Relaxed surfaces of BiTa2O6F (Imma)

Miller indices refer to the conventional cell with roughly a = 7.4 Å, b = 7.6 Å, c = 10.5 Å. A slab's termination, or an adsorbate's site, needn't be the most stable one. Unless it was free, the lattice is the bulk crystal's, which may come from another functional.

A (011) slab (4 Bi, 4 F, 24 O and 8 Ta atoms), relaxed in r2SCAN with the first 17 atoms held:
40
Lattice="7.308 0 0 3.654 6.4248 0 0 0 27.3961" pbc="T T F"
Ta 3.654 2.196 11.624
Bi 7.308 2.196 11.624
Ta 5.481 5.409 11.624
Ta 9.135 5.409 11.624
O 2.175 3.498 11.968
O 5.133 3.498 11.968
O 3.654 6.023 12.066
O 3.654 1.544 13.469
O 5.829 5.686 13.545
O 8.787 5.686 13.545
F 7.308 2.075 13.851
Bi 0 0 14.671
Ta 3.654 0 14.671
F 3.654 4.35 15.491
O 2.175 0.739 15.797
O 5.133 0.739 15.797
O 7.308 4.881 15.873
O 5.267 4.034 7.565
O 9.349 4.034 7.565
Bi 7.308 4.57 8.372
Ta 3.654 4.166 8.617
F 7.308 2.682 9.3
O 3.654 2.654 9.652
O 4.925 5.213 9.803
O 9.691 5.213 9.803
O 7.308 4.849 11.152
O 2.166 0.933 11.276
O 5.142 0.933 11.276
O 7.308 0.77 17.508
Ta 1.882 1.121 17.579
Ta 5.426 1.121 17.579
O 5.802 3.055 17.75
O 8.814 3.055 17.75
O 3.654 1.787 18.119
Bi 3.654 4.083 18.123
Ta 7.308 4.375 18.153
O 5.869 5.847 18.289
O 8.747 5.847 18.289
O 7.308 3.995 19.831
F 3.654 3.859 20.113

A (011) slab (8 Bi, 8 F, 48 O and 16 Ta atoms), relaxed in r2SCAN with the first 20 atoms held:
80
Lattice="7.308 0 0 0 12.8495 0 0 0 27.0897" pbc="T T F"
O 0 3.576 12.342
O 3.654 10.001 12.342
O 1.479 1.293 12.419
O 5.829 1.293 12.419
O 2.175 7.718 12.419
O 5.133 7.718 12.419
F 3.654 4.107 12.725
F 0 10.532 12.725
Ta 0 2.032 13.545
Bi 3.654 2.032 13.545
Bi 0 8.457 13.545
Ta 3.654 8.457 13.545
F 0 6.382 14.365
F 3.654 12.807 14.365
O 0 0.488 14.747
O 1.479 2.771 14.671
O 5.829 2.771 14.671
O 3.654 6.913 14.747
O 2.175 9.196 14.671
O 5.133 9.196 14.671
Bi 0 0.24 7.363
Ta 0 6.295 7.679
F 0 11.138 8.146
F 3.654 4.641 8.176
O 0 4.674 8.381
O 1.556 0.759 8.543
O 5.752 0.759 8.543
O 1.361 7.102 8.488
O 5.947 7.102 8.488
O 3.654 11.02 8.494
O 2.21 9.187 10.048
O 5.098 9.187 10.048
O 1.433 2.851 10.129
O 5.875 2.851 10.129
O 3.654 6.712 10.22
Ta 3.654 10.617 10.201
Bi 3.654 4.45 10.251
Ta 1.808 0.95 10.474
Ta 5.5 0.95 10.474
O 0 0.187 10.631
Ta 0 4.094 10.586
O 1.447 5.454 10.625
O 5.861 5.454 10.625
Ta 1.852 7.439 10.575
Ta 5.456 7.439 10.575
Bi 0 10.876 10.556
O 2.156 11.851 10.698
O 5.152 11.851 10.698
O 3.654 1.369 10.813
O 0 7.863 10.987
O 3.654 2.626 16.103
O 0 9.121 16.276
O 1.498 11.488 16.392
O 5.81 11.488 16.392
Ta 1.802 3.051 16.515
Ta 5.506 3.051 16.515
O 2.207 5.035 16.465
O 5.101 5.035 16.465
Ta 3.654 6.395 16.504
O 3.654 10.302 16.459
Bi 3.654 12.463 16.534
Ta 1.846 9.539 16.616
Ta 5.462 9.539 16.616
Bi 0 6.04 16.839
O 0 3.777 16.869
Ta 0 12.722 16.889
O 1.444 1.302 17.042
O 5.864 1.302 17.042
O 2.221 7.638 16.961
O 5.087 7.638 16.961
O 2.098 9.731 18.547
O 5.21 9.731 18.547
O 2.293 3.388 18.602
O 5.015 3.388 18.602
O 0 12.319 18.596
O 3.654 5.816 18.709
F 0 5.849 18.914
F 3.654 12.201 18.944
Ta 3.654 4.194 19.411
Bi 3.654 10.249 19.726

A (110) slab (12 Bi, 12 F, 72 O and 24 Ta atoms), relaxed in r2SCAN with the first 54 atoms held:
120
Lattice="10.4245 0 0 0 10.4808 0 0 0 30.6152" pbc="T T F"
O 1.258 3.925 12.103
O 6.47 9.165 12.103
O 3.954 4.409 12.602
O 9.167 9.65 12.602
O 0.549 1.202 12.688
F 4.008 1.202 12.688
O 7.061 1.202 12.688
O 1.849 6.442 12.688
O 5.762 6.442 12.688
F 9.22 6.442 12.688
O 9.167 3.234 12.775
O 3.954 8.475 12.775
O 6.47 3.719 13.273
O 1.258 8.959 13.273
Ta 7.818 2.475 13.998
Bi 0 5.096 13.998
Ta 5.212 5.096 13.998
Ta 2.606 7.716 13.998
Ta 0 10.336 13.998
Bi 5.212 10.336 13.998
O 9.167 1.232 14.723
O 3.954 6.472 14.723
O 6.47 1.717 15.221
O 1.258 6.957 15.221
F 1.204 3.749 15.308
O 4.663 3.749 15.308
O 8.575 3.749 15.308
O 3.363 8.99 15.308
F 6.416 8.99 15.308
O 9.875 8.99 15.308
O 1.258 0.542 15.394
O 6.47 5.782 15.394
O 3.954 1.026 15.893
O 9.167 6.267 15.893
Bi 0 2.403 16.617
Ta 5.212 2.403 16.617
Ta 7.818 5.023 16.617
Ta 0 7.644 16.617
Bi 5.212 7.644 16.617
Ta 2.606 10.264 16.617
O 6.47 3.78 17.342
O 1.258 9.02 17.342
O 9.167 4.265 17.84
O 3.954 9.505 17.84
O 1.849 1.057 17.927
O 5.762 1.057 17.927
F 9.22 1.057 17.927
O 0.549 6.297 17.927
F 4.008 6.297 17.927
O 7.061 6.297 17.927
O 3.954 3.09 18.013
O 9.167 8.33 18.013
O 1.258 3.574 18.512
O 6.47 8.815 18.512
O 3.276 3.439 7.229
O 1.1 1.146 7.398
O 9.061 8.741 7.547
F 2.806 6.309 7.887
O 8.479 5.945 7.968
O 0.734 3.996 8.146
O 6.27 9.196 8.055
Bi 4.281 4.954 8.229
Ta 2.145 2.332 8.308
Bi 9.732 0.098 8.408
O 3.717 1.083 8.597
Ta 7.935 7.69 8.669
Ta 10.023 5.159 9.037
Ta 5.117 10.288 9.03
F 0.638 9.478 9.601
O 3.218 3.942 9.874
F 6 4.036 9.931
O 9.266 6.979 9.916
O 6.454 7.275 9.925
O 8.315 9.284 9.928
O 1.248 2.073 10.012
O 6.284 0.735 10.16
O 9.452 3.94 10.224
O 1.074 5.9 10.184
O 4.369 9.112 10.177
O 9.071 1.248 10.72
O 3.842 6.468 10.764
Ta 2.556 5.129 11.267
Ta 0.018 2.479 11.423
Ta 5.251 7.688 11.372
Bi 0.136 7.805 11.376
Ta 7.825 10.359 11.397
Bi 5.257 2.811 11.52
Bi 0.045 9.929 19.096
Ta 2.613 2.381 19.219
Bi 5.349 4.934 19.239
Ta 0.039 5.051 19.243
Ta 5.23 10.261 19.192
Ta 7.768 7.61 19.348
O 3.859 1.011 19.895
O 9.054 6.272 19.851
O 9.581 3.628 20.438
O 6.286 6.839 20.431
O 4.24 8.799 20.391
O 1.072 1.524 20.455
O 6.46 0.185 20.603
O 3.103 3.455 20.687
O 1.242 5.464 20.69
O 4.053 5.76 20.699
F 0.788 8.703 20.684
O 8.43 8.797 20.742
F 5.85 3.261 21.014
Ta 10.329 2.451 21.585
Ta 4.811 7.58 21.579
Ta 2.722 5.05 21.946
O 8.93 1.176 22.019
Bi 4.52 2.161 22.207
Ta 7.358 10.407 22.307
Bi 9.493 7.785 22.386
O 5.946 8.743 22.469
O 1.058 3.543 22.56
O 3.266 6.795 22.647
F 8.018 6.43 22.728
O 3.849 3.998 23.068
O 6.313 1.113 23.218
O 8.489 9.3 23.386

A (010) slab (10 Bi, 10 F, 60 O and 20 Ta atoms), relaxed in r2SCAN with the first 32 atoms held:
100
Lattice="7.308 0 0 0 10.4245 0 0 0 33.6817" pbc="T T F"
O 2.175 1.258 14.481
O 5.133 1.258 14.481
O 1.479 3.954 14.481
O 5.829 3.954 14.481
Bi 0 0 14.963
Ta 3.654 0 14.963
Ta 0 5.212 14.963
Bi 3.654 5.212 14.963
O 1.479 6.47 15.444
O 5.829 6.47 15.444
O 2.175 9.167 15.444
O 5.133 9.167 15.444
O 3.654 0.549 16.841
F 0 1.204 16.841
F 3.654 4.008 16.841
O 0 4.663 16.841
O 3.654 7.061 16.841
Ta 1.827 7.818 16.841
Ta 5.481 7.818 16.841
O 0 8.575 16.841
O 1.479 6.47 18.238
O 5.829 6.47 18.238
O 2.175 9.167 18.238
O 5.133 9.167 18.238
Bi 0 0 18.719
Ta 3.654 0 18.719
Ta 0 5.212 18.719
Bi 3.654 5.212 18.719
O 2.175 1.258 19.201
O 5.133 1.258 19.201
O 1.479 3.954 19.201
O 5.829 3.954 19.201
O 2.124 0.194 6.833
O 5.184 0.194 6.833
Bi 0 9.514 6.904
F 3.654 2.765 7.094
Ta 3.654 0.924 7.501
O 1.391 8.087 7.912
O 5.917 8.087 7.912
F 0 0.224 8.701
O 3.654 0.828 9.352
O 0 6.244 9.519
O 3.654 6.984 9.491
Ta 1.695 7.596 9.637
Ta 5.613 7.596 9.637
O 0 8.383 10.444
O 2.245 9.22 10.532
O 5.063 9.22 10.532
Bi 3.654 5.093 11.001
Bi 0 10.42 10.994
O 1.82 6.197 11.096
O 5.488 6.197 11.096
Ta 3.654 10.422 11.232
Ta 0 5.319 11.374
O 2.208 1.258 11.687
O 5.1 1.258 11.687
O 1.256 3.81 11.654
O 6.052 3.81 11.654
F 3.654 6.085 12.923
F 0 9.422 12.949
O 3.654 9.835 13.048
Ta 1.808 2.588 13.06
Ta 5.5 2.588 13.06
O 3.654 3.324 13.071
O 0 5.939 13.107
O 0 1.832 13.244
O 0 1.832 20.437
Ta 1.808 2.588 20.621
Ta 5.5 2.588 20.621
O 3.654 3.324 20.61
O 0 5.939 20.575
O 3.654 9.835 20.634
F 0 9.422 20.732
F 3.654 6.085 20.759
O 2.208 1.258 21.995
O 5.1 1.258 21.995
O 1.256 3.81 22.028
O 6.052 3.81 22.028
Ta 0 5.319 22.307
Ta 3.654 10.422 22.449
O 1.82 6.197 22.586
O 5.488 6.197 22.586
Bi 3.654 5.093 22.68
Bi 0 10.42 22.688
O 2.245 9.22 23.15
O 5.063 9.22 23.15
O 0 8.383 23.238
Ta 1.695 7.596 24.044
Ta 5.613 7.596 24.044
O 0 6.244 24.163
O 3.654 6.984 24.191
O 3.654 0.828 24.33
F 0 0.224 24.981
O 1.391 8.087 25.77
O 5.917 8.087 25.77
Ta 3.654 0.924 26.181
F 3.654 2.765 26.588
O 2.124 0.194 26.849
O 5.184 0.194 26.849
Bi 0 9.514 26.778

A (011) slab (8 Bi, 8 F, 48 O and 16 Ta atoms), relaxed in r2SCAN with the first 32 atoms held:
80
Lattice="7.3892 0 0 0.1679 12.7001 0 0 0 27.1635" pbc="T T F"
O 7.092 2.331 11.354
O 5.629 4.902 11.354
O 3.481 8.681 11.354
O 2.019 11.252 11.354
Bi 1.908 1.085 11.699
Ta 5.603 1.085 11.699
Ta 0.103 4.26 11.699
Ta 3.798 4.26 11.699
Ta 1.992 7.435 11.699
Bi 5.687 7.435 11.699
Ta 0.187 10.61 11.699
Ta 3.882 10.61 11.699
O 1.966 3.618 12.045
O 0.504 6.189 12.045
O 5.744 9.968 12.045
O 4.282 12.539 12.045
O 3.429 6.151 12.142
O 7.207 12.501 12.142
O 6.925 3.937 13.543
O 3.314 10.287 13.543
O 5.672 1.524 13.62
O 4.21 4.095 13.62
O 2.062 7.874 13.62
O 0.599 10.445 13.62
F 1.801 1.024 13.925
F 5.58 7.374 13.925
Bi 0 0 14.746
Ta 5.584 3.175 14.746
Bi 3.779 6.35 14.746
Ta 1.973 9.525 14.746
F 1.977 5.326 15.567
F 5.756 11.676 15.567
O 1.367 5.881 7.274
Bi 7.082 7.781 7.356
O 5.276 12.432 7.357
O 5.959 9.596 7.628
F 6.398 2.463 7.722
F 1.311 8.863 7.773
Bi 4.624 1.585 8.22
Ta 5.699 11.12 8.653
Ta 1.86 5.334 8.935
F 6.427 7.314 9.33
F 2.478 1.16 9.599
O 3.391 4.477 9.705
O 5.52 0.534 9.804
O 0.438 4.515 9.755
O 2.001 6.938 9.812
O 4.267 10.75 9.751
O 7.163 10.969 9.817
O 4.243 2.425 11.397
O 0.568 8.718 11.419
O 5.742 5.033 15.755
O 7.106 2.32 15.859
O 3.23 8.584 15.864
O 0.418 8.73 15.853
O 1.873 11.161 15.925
O 4.432 2.698 16.131
O 0.152 0.126 16.861
O 3.992 6.484 17.116
O 3.353 0.225 17.51
O 5.522 9.271 17.549
O 1.957 2.894 17.623
Ta 5.673 5.255 17.577
Ta 7.432 8.617 17.603
Ta 0.116 1.972 17.702
Bi 5.268 11.486 17.715
Bi 2.176 5.047 17.787
Ta 1.806 11.798 17.782
O 6.698 6.814 17.934
Ta 3.664 8.406 17.966
O 6.979 3.973 18.076
Ta 3.829 2.089 18.153
O 1.753 8.011 18.216
O 3.289 10.447 18.229
O 5.75 1.605 18.316
O 4.158 4.232 18.327
O 0.489 10.422 18.272
O 1.1 0.623 18.855
O 4.226 7.708 19.466
O 3.505 1.984 19.849

A (011) slab (4 Bi, 4 F, 24 O and 8 Ta atoms), relaxed in r2SCAN with the first 17 atoms held:
40
Lattice="7.3048 0 0 3.6524 6.4234 0 0 0 27.3911" pbc="T T F"
Ta 3.652 2.195 11.622
Bi 7.305 2.195 11.622
Ta 5.479 5.407 11.622
Ta 9.131 5.407 11.622
O 2.173 3.497 11.968
O 5.131 3.497 11.968
O 3.652 6.021 12.065
O 3.652 1.542 13.466
O 5.826 5.684 13.543
O 8.784 5.684 13.543
F 7.305 2.072 13.848
Bi 0 0 14.669
Ta 3.652 0 14.669
F 3.652 4.352 15.49
O 2.173 0.739 15.795
O 5.131 0.739 15.795
O 7.305 4.881 15.872
O 5.264 4.034 7.562
O 9.345 4.034 7.562
Bi 7.305 4.57 8.37
Ta 3.652 4.165 8.615
F 7.305 2.682 9.298
O 3.652 2.653 9.65
O 4.924 5.211 9.802
O 9.686 5.211 9.802
O 7.305 4.848 11.151
O 2.165 0.932 11.275
O 5.14 0.932 11.275
O 7.305 0.772 17.514
Ta 1.882 1.122 17.577
Ta 5.423 1.122 17.577
O 5.797 3.056 17.744
O 8.812 3.056 17.744
O 3.652 1.787 18.123
Bi 3.652 4.085 18.125
Ta 7.305 4.374 18.149
O 5.866 5.846 18.287
O 8.743 5.846 18.287
O 7.305 3.989 19.826
F 3.652 3.858 20.114

A (112) slab (12 Bi, 12 F, 72 O and 24 Ta atoms), relaxed in r2SCAN with the first 48 atoms held:
120
Lattice="10.4769 0 0 0.2907 14.7755 0 0 0 25.9815" pbc="T T F"
O 9.276 3.17 11.144
O 9.422 10.558 11.144
O 1.521 4.085 11.235
O 1.667 11.473 11.235
O 9.306 0.455 11.298
O 1.491 7.011 11.292
O 9.452 7.842 11.298
O 1.637 14.399 11.292
Bi 2.692 1.856 11.679
Ta 7.93 1.856 11.679
Ta 2.765 5.55 11.679
Bi 2.837 9.244 11.679
Ta 8.076 9.244 11.679
Ta 2.91 12.937 11.679
O 6.554 3.257 12.059
O 4.038 4.088 12.066
O 4.008 7.014 12.123
O 6.7 10.645 12.059
O 4.183 11.476 12.066
O 4.153 14.402 12.123
O 6.584 0.541 12.214
O 6.73 7.929 12.214
O 4.552 1.877 13.433
O 4.698 9.264 13.433
Bi 0 0 13.526
Ta 5.238 0 13.526
F 1.346 1.775 13.453
Ta 5.311 3.694 13.526
O 2.006 5.634 13.496
Bi 0.145 7.388 13.526
Ta 5.384 7.388 13.526
F 1.491 9.163 13.453
Ta 5.456 11.082 13.526
O 2.151 13.022 13.496
O 8.617 1.754 13.555
O 6.07 5.511 13.618
F 9.276 5.613 13.598
O 8.762 9.142 13.555
O 6.215 12.899 13.618
F 9.422 13.001 13.598
O 4.038 6.847 14.838
O 4.183 14.234 14.838
O 6.615 0.374 14.929
O 6.76 7.762 14.929
O 6.584 3.3 14.985
O 4.068 4.131 14.992
O 6.73 10.688 14.985
O 4.213 11.519 14.992
O 1.945 12.924 6.033
O 7.504 8.325 6.718
O 7.29 0.591 6.871
Bi 8.319 6.511 7.181
O 4.191 4.939 7.374
O 6.659 3.344 7.49
O 4.378 12.229 7.502
Bi 8.389 13.564 7.549
O 6.948 11.09 7.697
Ta 2.547 12.795 7.661
Ta 7.849 2.008 8.061
Ta 7.955 9.629 8.108
Ta 2.568 5.456 8.174
O 1.485 4.025 8.34
O 1.51 7.007 8.26
O 9.575 10.506 8.35
O 9.393 3.098 8.352
O 1.599 11.379 8.431
O 9.199 0.401 8.474
O 9.311 7.794 8.471
O 1.747 14.391 8.476
F 6.859 6.107 8.595
Bi 5.406 4.141 9.007
F 6.985 13.561 9.069
Bi 5.281 11.712 9.285
F 4.013 2.544 9.655
Ta 0.14 0.027 9.753
O 7.191 1.849 9.761
O 10.211 5.548 9.777
O 3.417 5.592 9.811
Ta 0.21 7.447 9.808
O 7.357 9.215 9.807
F 4.058 9.826 9.808
O 10.237 12.945 9.755
Ta 0.072 3.655 9.869
Ta 0.293 11.096 9.853
O 3.556 12.969 9.897
O 0.927 1.842 10.043
O 1.06 9.187 10.035
Bi 7.679 5.656 15.189
Bi 7.75 13.045 15.204
O 9.292 7.503 15.32
Ta 2.872 13.017 15.276
Ta 8.058 9.251 15.352
Ta 2.556 5.758 15.489
Ta 7.784 1.896 15.678
O 1.6 11.437 15.679
O 1.436 14.361 15.749
O 1.275 4.306 15.789
O 1.256 7.114 15.971
O 9.439 10.707 15.967
O 8.912 0.009 16.14
O 9.427 2.737 16.203
F 6.17 5.353 16.871
Bi 4.643 3.773 17.013
F 6.261 12.58 16.991
Ta 0.674 3.076 17.101
Ta 10.119 7.676 17.109
O 8.32 8.681 17.119
Ta 0.503 10.981 17.062
O 6.941 1.914 17.22
F 2.578 2.435 17.207
O 3.354 5.395 17.177
Bi 4.505 11.273 17.207
O 3.418 12.974 17.166
Ta 10.702 14.425 17.16
O 0.384 9.284 17.894
O 10.547 12.665 17.922
O 0.384 1.138 18.039
F 2.366 10.761 18.043
O 9.652 6.355 18.108
O 0.433 3.995 18.521
